Relaxed structures from a DFT study of ScCp3 adsorbed on bare Cu(111)

They can include metastable forms and reference structures, such as a clean host or a free molecule. Learned potentials proposed many of the starting structures, and made any amorphous part.

A slab (C15Cu64H15Sc), relaxed in r2SCAN+rVV10 with the first 32 atoms held:
95
Lattice="10.07 0 0 -5.035 8.7209 0 0 0 27" pbc="T T F"
Cu 0 1.454 5
Cu 2.518 1.454 5
Cu 5.035 1.454 5
Cu 7.553 1.454 5
Cu -1.259 3.634 5
Cu 1.259 3.634 5
Cu 3.776 3.634 5
Cu 6.294 3.634 5
Cu -2.518 5.814 5
Cu 0 5.814 5
Cu 2.518 5.814 5
Cu 5.035 5.814 5
Cu -3.776 7.994 5
Cu -1.259 7.994 5
Cu 1.259 7.994 5
Cu 3.776 7.994 5
Cu 1.259 0.727 7.056
Cu 3.776 0.727 7.056
Cu 6.294 0.727 7.056
Cu 8.811 0.727 7.056
Cu 0 2.907 7.056
Cu 2.518 2.907 7.056
Cu 5.035 2.907 7.056
Cu 7.553 2.907 7.056
Cu -1.259 5.087 7.056
Cu 1.259 5.087 7.056
Cu 3.776 5.087 7.056
Cu 6.294 5.087 7.056
Cu -2.518 7.267 7.056
Cu 0 7.267 7.056
Cu 2.518 7.267 7.056
Cu 5.035 7.267 7.056
Cu 2.472 0.017 9.086
Cu 4.995 0.024 9.074
Cu 7.535 0.011 9.11
Cu 10.022 0.016 9.11
Cu 1.222 2.203 9.086
Cu 3.741 2.207 9.086
Cu 6.255 2.197 9.079
Cu 8.774 2.21 9.096
Cu -0.039 4.386 9.094
Cu 2.482 4.387 9.094
Cu 5.004 4.399 9.111
Cu 7.52 4.381 9.095
Cu -1.289 6.561 9.083
Cu 1.224 6.557 9.093
Cu 6.248 6.55 9.123
Cu 3.755 6.567 9.171
Cu -0.046 1.503 11.099
Cu 2.471 1.48 11.111
Cu 4.985 1.485 11.12
Cu 7.5 1.503 11.115
Cu 3.731 3.636 11.098
Cu 6.275 3.633 11.112
Cu 1.19 3.657 11.112
Cu -2.53 5.83 11.124
Cu 2.441 5.825 11.115
Cu -3.81 8.037 11.114
Cu -1.311 8.022 11.1
Cu 1.18 8.044 11.073
Cu -1.302 3.669 11.157
Cu -0.068 5.831 11.175
Cu 5.043 5.806 11.238
Cu 3.725 8.068 11.232
H 1.731 6.082 12.929
H 3.738 4.266 13.431
C 3.808 5.345 13.375
C 2.709 6.267 13.439
H 1.83 2.89 13.457
C 5.011 6.082 13.473
C 4.671 7.472 13.536
C 3.273 7.594 13.473
H -1.974 7.377 13.606
H 2.72 8.511 13.623
H 0.406 8.565 13.596
H -0.824 2.759 13.723
H 5.986 5.664 13.685
H -4.704 8.28 13.733
C 1.27 3.208 14.33
C -1.26 7.354 14.42
C 0.007 7.977 14.413
C -0.135 3.122 14.476
Sc 0.435 5.537 14.52
C 1.803 3.739 15.527
H 2.847 3.926 15.73
C -1.418 6.692 15.657
C 0.63 7.717 15.657
C -0.471 3.611 15.756
H -2.286 6.133 15.971
H 1.612 8.05 15.957
H -1.466 3.671 16.17
C 0.73 3.989 16.408
C -0.251 6.928 16.427
H 0.815 4.378 17.41
H -0.073 6.578 17.431

A slab (C15Cu64H15Sc), relaxed in r2SCAN+rVV10 with the first 32 atoms held:
95
Lattice="10.07 0 0 -5.035 8.7209 0 0 0 27" pbc="T T F"
Cu 0 1.454 5
Cu 2.518 1.454 5
Cu 5.035 1.454 5
Cu 7.553 1.454 5
Cu -1.259 3.634 5
Cu 1.259 3.634 5
Cu 3.776 3.634 5
Cu 6.294 3.634 5
Cu -2.518 5.814 5
Cu 0 5.814 5
Cu 2.518 5.814 5
Cu 5.035 5.814 5
Cu -3.776 7.994 5
Cu -1.259 7.994 5
Cu 1.259 7.994 5
Cu 3.776 7.994 5
Cu 1.259 0.727 7.056
Cu 3.776 0.727 7.056
Cu 6.294 0.727 7.056
Cu 8.811 0.727 7.056
Cu 0 2.907 7.056
Cu 2.518 2.907 7.056
Cu 5.035 2.907 7.056
Cu 7.553 2.907 7.056
Cu -1.259 5.087 7.056
Cu 1.259 5.087 7.056
Cu 3.776 5.087 7.056
Cu 6.294 5.087 7.056
Cu -2.518 7.267 7.056
Cu 0 7.267 7.056
Cu 2.518 7.267 7.056
Cu 5.035 7.267 7.056
Cu 2.488 0.018 9.095
Cu 4.994 0.021 9.102
Cu 7.513 0.021 9.092
Cu 10.027 0.026 9.08
Cu 1.217 2.198 9.082
Cu 3.738 2.204 9.094
Cu 6.26 2.201 9.089
Cu 8.774 2.204 9.092
Cu -0.036 4.396 9.114
Cu 2.482 4.381 9.093
Cu 4.996 4.382 9.094
Cu 7.514 4.385 9.102
Cu 1.211 6.554 9.113
Cu 3.741 6.568 9.082
Cu 6.263 6.558 9.095
Cu -1.286 6.557 9.158
Cu -0.05 1.482 11.128
Cu 2.462 1.497 11.119
Cu 4.988 1.504 11.117
Cu 7.505 1.482 11.132
Cu -1.312 3.642 11.111
Cu 1.232 3.636 11.112
Cu 3.73 3.661 11.143
Cu 6.229 3.651 11.12
Cu -2.602 5.827 11.146
Cu 2.503 5.836 11.11
Cu 4.971 5.84 11.12
Cu -3.848 8.036 11.082
Cu 1.226 8.038 11.109
Cu 3.727 8.024 11.127
Cu -0.005 5.817 11.225
Cu -1.313 8.061 11.15
C -0.022 5.87 13.499
H -3.353 6.163 13.518
C -0.193 7.278 13.542
H -2.022 8.553 13.497
H -1.511 4.216 13.632
C -1.308 5.279 13.566
H 0.918 5.348 13.627
C -2.282 6.306 13.631
C -1.578 7.568 13.614
H 0.605 8.009 13.598
H -4.53 8.356 13.625
C -4.469 8.348 14.708
H 1.638 1.523 15.141
H 4.584 6.446 15.237
C 1.161 0.625 15.51
C 5.094 7.343 15.56
Sc -2.517 7.304 15.878
H 0.625 7.109 16.105
H -0.666 4.765 16.151
C -0.909 5.633 16.743
C -0.229 6.869 16.718
C 1.016 0.242 16.864
C 5.368 7.722 16.895
C -0.861 7.734 17.645
H 1.36 0.799 17.723
C -1.962 5.733 17.687
H 5.099 7.166 17.781
H 4.461 0.034 17.859
H -2.666 4.952 17.937
C -1.916 7.024 18.256
H -2.593 7.412 19.002

A slab (C15Cu64H15Sc), relaxed in r2SCAN+rVV10 with the first 32 atoms held:
95
Lattice="10.07 0 0 -5.035 8.7209 0 0 0 27" pbc="T T F"
Cu 0 1.454 5
Cu 2.518 1.454 5
Cu 5.035 1.454 5
Cu 7.553 1.454 5
Cu -1.259 3.634 5
Cu 1.259 3.634 5
Cu 3.776 3.634 5
Cu 6.294 3.634 5
Cu -2.518 5.814 5
Cu 0 5.814 5
Cu 2.518 5.814 5
Cu 5.035 5.814 5
Cu -3.776 7.994 5
Cu -1.259 7.994 5
Cu 1.259 7.994 5
Cu 3.776 7.994 5
Cu 1.259 0.727 7.056
Cu 3.776 0.727 7.056
Cu 6.294 0.727 7.056
Cu 8.811 0.727 7.056
Cu 0 2.907 7.056
Cu 2.518 2.907 7.056
Cu 5.035 2.907 7.056
Cu 7.553 2.907 7.056
Cu -1.259 5.087 7.056
Cu 1.259 5.087 7.056
Cu 3.776 5.087 7.056
Cu 6.294 5.087 7.056
Cu -2.518 7.267 7.056
Cu 0 7.267 7.056
Cu 2.518 7.267 7.056
Cu 5.035 7.267 7.056
Cu 2.489 0.01 9.13
Cu 4.989 0.018 9.114
Cu 7.516 0.027 9.082
Cu 10.037 0.021 9.099
Cu 1.221 2.2 9.092
Cu 3.739 2.198 9.095
Cu 6.261 2.198 9.084
Cu 8.771 2.2 9.082
Cu -0.039 4.382 9.092
Cu 2.479 4.381 9.097
Cu 4.999 4.379 9.088
Cu 7.516 4.386 9.1
Cu -1.302 6.575 9.13
Cu 1.22 6.563 9.091
Cu 3.736 6.565 9.085
Cu 6.266 6.567 9.113
Cu -0.061 1.494 11.119
Cu 2.466 1.508 11.114
Cu 5.002 1.505 11.112
Cu 7.506 1.482 11.132
Cu -1.3 3.641 11.114
Cu 6.239 3.648 11.115
Cu 1.211 3.661 11.138
Cu 3.725 3.663 11.135
Cu -2.572 5.805 11.147
Cu -0.025 5.826 11.109
Cu 2.47 5.841 11.136
Cu 4.96 5.828 11.088
Cu -3.858 8.038 11.141
Cu 1.242 8.024 11.11
Cu 3.714 8.023 11.12
Cu -1.269 8.045 11.223
H 6.927 5.232 13.474
C -1.411 6.638 13.527
C -1.345 8.054 13.511
H 4.413 5.253 13.628
H -0.561 5.967 13.565
C -2.771 6.246 13.604
H 5.427 7.519 13.553
C -2.671 8.547 13.61
H -0.445 8.642 13.639
H 2.083 0.87 13.688
C -3.564 7.453 13.66
C 4.492 5.23 14.71
H 5.707 3.405 15.06
H 3.349 7.034 15.319
C 5.172 4.253 15.467
C 3.929 6.166 15.603
Sc 6.383 6.38 15.885
H -0.562 6.779 16.088
H 3.03 0.311 16.196
C -1.425 6.949 16.712
C 5.025 4.58 16.836
C -2.184 8.137 16.77
C 4.253 5.765 16.92
C -1.989 6.024 17.626
H 5.425 4.021 17.67
C -3.219 7.948 17.721
H -1.634 5.021 17.815
H 3.96 6.269 17.829
H -3.97 8.675 17.994
C -3.083 6.651 18.262
H 6.345 6.204 19.005

A slab (C15Cu64H15Sc), relaxed in r2SCAN+rVV10 with the first 32 atoms held:
95
Lattice="10.07 0 0 -5.035 8.7209 0 0 0 27" pbc="T T F"
Cu 0 1.454 5
Cu 2.518 1.454 5
Cu 5.035 1.454 5
Cu 7.553 1.454 5
Cu -1.259 3.634 5
Cu 1.259 3.634 5
Cu 3.776 3.634 5
Cu 6.294 3.634 5
Cu -2.518 5.814 5
Cu 0 5.814 5
Cu 2.518 5.814 5
Cu 5.035 5.814 5
Cu -3.776 7.994 5
Cu -1.259 7.994 5
Cu 1.259 7.994 5
Cu 3.776 7.994 5
Cu 1.259 0.727 7.056
Cu 3.776 0.727 7.056
Cu 6.294 0.727 7.056
Cu 8.811 0.727 7.056
Cu 0 2.907 7.056
Cu 2.518 2.907 7.056
Cu 5.035 2.907 7.056
Cu 7.553 2.907 7.056
Cu -1.259 5.087 7.056
Cu 1.259 5.087 7.056
Cu 3.776 5.087 7.056
Cu 6.294 5.087 7.056
Cu -2.518 7.267 7.056
Cu 0 7.267 7.056
Cu 2.518 7.267 7.056
Cu 5.035 7.267 7.056
Cu 2.477 0.018 9.087
Cu 4.997 0.023 9.095
Cu 7.519 0.019 9.089
Cu 10.033 0.019 9.089
Cu 1.224 2.206 9.097
Cu 3.741 2.2 9.094
Cu 6.254 2.201 9.095
Cu 8.772 2.209 9.104
Cu -0.04 4.383 9.143
Cu 2.477 4.378 9.098
Cu 4.998 4.386 9.086
Cu 7.52 4.379 9.104
Cu -1.292 6.559 9.103
Cu 1.215 6.56 9.104
Cu 3.74 6.562 9.09
Cu 6.255 6.562 9.091
Cu -0.046 1.46 11.101
Cu 2.482 1.468 11.12
Cu 4.986 1.481 11.142
Cu 7.492 1.47 11.116
Cu 1.242 3.643 11.144
Cu 3.744 3.656 11.121
Cu 6.225 3.656 11.119
Cu 2.486 5.849 11.104
Cu 4.986 5.841 11.133
Cu -2.584 5.853 11.109
Cu -3.825 8.022 11.133
Cu -1.313 8.04 11.12
Cu 1.214 8.036 11.118
Cu 3.73 8.02 11.132
Cu -1.333 3.648 11.167
Cu -0.05 5.87 11.163
C -1.141 4.961 13.598
H -2.088 5.478 13.632
H 0.887 2.314 13.72
H 8.319 2.815 13.694
C 0.436 3.295 13.704
C -0.964 3.558 13.662
C 1.113 4.538 13.72
H 2.181 4.688 13.746
C 0.134 5.571 13.687
H 0.331 6.634 13.731
H 2.837 2.779 14.986
H 7 4.438 15.558
H -1.788 6.803 15.607
C 2.374 3.009 15.934
Sc 0.069 4.26 16.025
H 1.107 1.222 16.304
C -2.38 4.778 16.315
C -1.71 6.016 16.341
H 3.179 5.029 16.393
C 1.45 2.198 16.618
C 2.538 4.201 16.665
C -2.001 4.052 17.472
C -0.914 6.056 17.514
H 7.715 3.068 17.745
C 1.081 2.865 17.812
C 1.755 4.104 17.841
H -0.289 6.881 17.826
C -1.129 4.861 18.226
H 0.413 2.481 18.566
H 1.699 4.845 18.623
H -0.665 4.59 19.16

The free adsorbate (C15H15Sc), relaxed in r2SCAN+rVV10:
31
C15H15Sc
Sc -0.267 0.067 0.119
C -1.278 2.334 -0.376
C -2.197 1.357 -0.812
C -2.654 0.65 0.323
C -2.008 1.187 1.46
C -1.153 2.224 1.024
H -0.739 3.022 -1.007
H -2.499 1.181 -1.834
H -3.375 -0.154 0.32
H -2.145 0.866 2.481
H -0.515 2.827 1.654
C 1.656 1.356 -0.691
C 1.002 0.814 -1.843
C 1.714 -0.35 -2.218
C 2.794 -0.523 -1.343
C 2.75 0.507 -0.396
H 1.497 2.338 -0.269
H 0.259 1.312 -2.449
H 1.459 -0.993 -3.049
H 3.485 -1.354 -1.345
H 3.436 0.643 0.429
C -1.187 -1.81 1.525
C -0.973 -2.315 0.227
C 0.423 -2.31 -0.021
C 1.063 -1.774 1.114
C 0.063 -1.446 2.064
H -2.145 -1.675 2.001
H -1.736 -2.67 -0.451
H 0.911 -2.655 -0.917
H 2.125 -1.637 1.235
H 0.233 -1.018 3.042

A slab (C15Cu64H15Sc), relaxed in rev-vdW-DF2 with the first 32 atoms held:
95
Lattice="10.204 0 0 -5.102 8.8369 0 0 0 27.3591" pbc="T T F"
Cu 0 1.473 5.066
Cu 2.551 1.473 5.066
Cu 5.102 1.473 5.066
Cu 7.653 1.473 5.066
Cu -1.276 3.682 5.066
Cu 1.276 3.682 5.066
Cu 3.826 3.682 5.066
Cu 6.378 3.682 5.066
Cu -2.551 5.891 5.066
Cu 0 5.891 5.066
Cu 2.551 5.891 5.066
Cu 5.102 5.891 5.066
Cu -3.826 8.1 5.066
Cu -1.276 8.1 5.066
Cu 1.276 8.1 5.066
Cu 3.826 8.1 5.066
Cu 1.276 0.737 7.15
Cu 3.826 0.737 7.15
Cu 6.378 0.737 7.15
Cu 8.928 0.737 7.15
Cu 0 2.946 7.15
Cu 2.551 2.946 7.15
Cu 5.102 2.946 7.15
Cu 7.653 2.946 7.15
Cu -1.276 5.155 7.15
Cu 1.276 5.155 7.15
Cu 3.826 5.155 7.15
Cu 6.378 5.155 7.15
Cu -2.551 7.364 7.15
Cu 0 7.364 7.15
Cu 2.552 7.364 7.15
Cu 5.102 7.364 7.15
Cu 2.513 0.012 9.218
Cu 5.059 0.021 9.196
Cu 7.63 0.008 9.227
Cu 10.16 0.016 9.23
Cu 1.241 2.224 9.198
Cu 3.789 2.232 9.2
Cu 6.339 2.228 9.193
Cu 8.895 2.231 9.203
Cu 2.517 4.442 9.206
Cu 7.617 4.442 9.21
Cu -0.039 4.45 9.214
Cu 5.068 4.457 9.232
Cu 1.244 6.643 9.209
Cu 6.33 6.638 9.244
Cu -1.31 6.65 9.206
Cu 3.807 6.656 9.286
Cu 5.052 1.504 11.25
Cu 7.599 1.522 11.247
Cu 1.218 3.697 11.238
Cu 3.777 3.679 11.248
Cu 1.192 8.139 11.227
Cu -0.039 1.529 11.255
Cu 2.506 1.496 11.271
Cu -1.323 3.707 11.264
Cu 6.351 3.686 11.265
Cu -2.568 5.909 11.276
Cu -0.065 5.925 11.318
Cu 2.485 5.887 11.256
Cu -3.857 8.135 11.27
Cu -1.321 8.117 11.299
Cu 5.097 5.879 11.393
Cu 3.782 8.176 11.357
H 1.713 6.679 13.135
C 3.545 7.878 13.621
H 6.151 0.757 13.745
H 3.261 4.517 13.738
C 3.568 5.56 13.676
C 4.908 6.015 13.723
C 2.697 6.702 13.68
C 4.887 7.445 13.711
H 8.322 0.072 13.757
H 1.072 3.774 13.789
H 3.553 0.146 13.915
H -1.532 4.386 13.933
H 5.78 5.396 13.935
H -4.453 8.095 13.858
C 5.667 0.317 14.617
C 0.579 4.227 14.65
C -0.802 4.543 14.728
C -0.815 8.835 14.708
Sc 0.429 6.692 14.848
C 1.183 4.582 15.885
C 1.176 8.818 15.854
C -1.052 5.103 16.004
C -1.056 8.289 15.992
H 7.331 0.101 16.1
H 2.235 4.47 16.137
H -2.018 5.437 16.375
H -2.018 7.957 16.374
C 0.177 5.126 16.721
C 0.177 8.281 16.703
H 0.316 5.476 17.741
H 0.324 7.944 17.726

A slab (C15Cu64H15Sc), relaxed in vdW-DF2 with the first 32 atoms held:
95
Lattice="10.6168 0 0 -5.3084 9.1944 0 0 0 28.4661" pbc="T T F"
Cu 0 1.533 5.271
Cu 2.655 1.533 5.271
Cu 5.308 1.533 5.271
Cu 7.963 1.533 5.271
Cu -1.327 3.831 5.271
Cu 1.327 3.831 5.271
Cu 3.981 3.831 5.271
Cu 6.636 3.831 5.271
Cu -2.655 6.13 5.271
Cu 0 6.13 5.271
Cu 2.655 6.13 5.271
Cu 5.308 6.13 5.271
Cu -3.981 8.428 5.271
Cu -1.327 8.428 5.271
Cu 1.327 8.428 5.271
Cu 3.981 8.428 5.271
Cu 1.327 0.766 7.439
Cu 3.981 0.766 7.439
Cu 6.636 0.766 7.439
Cu 9.289 0.766 7.439
Cu 0 3.065 7.439
Cu 2.655 3.065 7.439
Cu 5.308 3.065 7.439
Cu 7.963 3.065 7.439
Cu -1.327 5.363 7.439
Cu 1.327 5.363 7.439
Cu 3.981 5.363 7.439
Cu 6.636 5.363 7.439
Cu -2.655 7.662 7.439
Cu 0 7.662 7.439
Cu 2.655 7.662 7.439
Cu 5.308 7.662 7.439
Cu 2.629 0.013 9.588
Cu 5.281 0.015 9.584
Cu 7.936 0.015 9.589
Cu 10.593 0.011 9.586
Cu 1.301 2.308 9.586
Cu 3.957 2.315 9.596
Cu 6.609 2.311 9.59
Cu 9.261 2.309 9.585
Cu -0.027 4.609 9.579
Cu 2.631 4.608 9.605
Cu 5.28 4.608 9.594
Cu 7.933 4.612 9.581
Cu -1.358 6.913 9.579
Cu 1.305 6.911 9.582
Cu 3.957 6.91 9.588
Cu 6.609 6.91 9.585
Cu -0.036 1.538 11.738
Cu 2.627 1.538 11.738
Cu 5.285 1.541 11.749
Cu -1.367 3.842 11.728
Cu 1.279 3.833 11.722
Cu 6.613 3.844 11.749
Cu -2.682 6.144 11.742
Cu 5.29 6.147 11.736
Cu -0.038 6.151 11.704
Cu 2.63 6.155 11.731
Cu 1.296 8.448 11.741
Cu 3.954 8.446 11.743
Cu 7.933 1.546 11.753
Cu 3.964 3.839 11.764
Cu -4.007 8.441 11.75
Cu -1.354 8.442 11.751
H -1.391 5.71 14.528
H 1.166 6.391 14.547
H 0.3 3.807 14.617
C 1.286 4.159 14.887
C 1.745 5.532 14.857
C 3.168 5.5 14.945
C 2.442 3.332 14.997
C 3.591 4.153 15.021
H 3.811 6.369 14.961
H 2.431 2.252 15.051
H 4.611 3.816 15.139
C -1.444 5.818 15.601
H -0.763 7.919 15.914
H -2.188 3.822 16.267
C -1.106 6.986 16.336
C -1.86 4.82 16.523
Sc 0.596 5.231 17.06
H 3.708 5.581 17.708
C -1.323 6.714 17.718
H 2.811 3.058 17.815
C -1.793 5.374 17.833
C 2.835 5.244 18.241
C 2.359 3.908 18.298
H -1.177 7.407 18.532
H -2.065 4.872 18.748
C 1.955 6.058 19.016
C 1.185 3.893 19.111
H 2.053 7.121 19.18
H 0.595 3.023 19.359
C 0.954 5.217 19.573
H 0.142 5.534 20.207

The free adsorbate (C15H15Sc), relaxed in rev-vdW-DF2:
31
C15H15Sc
Sc 0.001 0 0
C 0.578 0.51 2.404
C 1.076 1.633 1.688
C -0.029 2.368 1.207
C -1.206 1.671 1.556
C -0.832 0.534 2.323
H 1.183 -0.222 2.931
H 2.124 1.901 1.573
H 0.021 3.276 0.616
H -2.225 1.975 1.322
H -1.518 -0.176 2.776
C 1.064 -2.252 0.683
C 0.705 -2.324 -0.691
C -0.705 -2.297 -0.773
C -1.218 -2.21 0.55
C -0.125 -2.229 1.443
H 2.078 -2.263 1.079
H 1.4 -2.4 -1.522
H -1.301 -2.35 -1.68
H -2.271 -2.182 0.825
H -0.187 -2.168 2.525
C 0.834 1.775 -1.591
C 1.282 0.558 -2.172
C 0.152 -0.139 -2.65
C -1 0.601 -2.305
C -0.576 1.802 -1.673
H 1.472 2.548 -1.174
H 2.319 0.243 -2.273
H 0.162 -1.108 -3.14
H -2.029 0.325 -2.525
H -1.228 2.6 -1.332

The free adsorbate (C15H15Sc), relaxed in vdW-DF2:
31
C15H15Sc
Sc 0 0 0.001
C 0.579 0.546 2.449
C 1.078 1.679 1.74
C -0.03 2.419 1.262
C -1.211 1.719 1.608
C -0.836 0.57 2.368
H 1.177 -0.18 2.976
H 2.118 1.951 1.634
H 0.019 3.323 0.677
H -2.222 2.026 1.384
H -1.515 -0.133 2.82
C 1.065 -2.322 0.698
C 0.707 -2.379 -0.683
C -0.707 -2.353 -0.767
C -1.224 -2.279 0.561
C -0.129 -2.304 1.459
H 2.07 -2.343 1.092
H 1.396 -2.457 -1.508
H -1.295 -2.407 -1.668
H -2.269 -2.262 0.833
H -0.192 -2.251 2.533
C 0.838 1.796 -1.642
C 1.289 0.579 -2.237
C 0.155 -0.117 -2.721
C -1 0.622 -2.369
C -0.576 1.822 -1.723
H 1.47 2.566 -1.231
H 2.319 0.272 -2.346
H 0.165 -1.076 -3.213
H -2.021 0.354 -2.597
H -1.221 2.617 -1.387
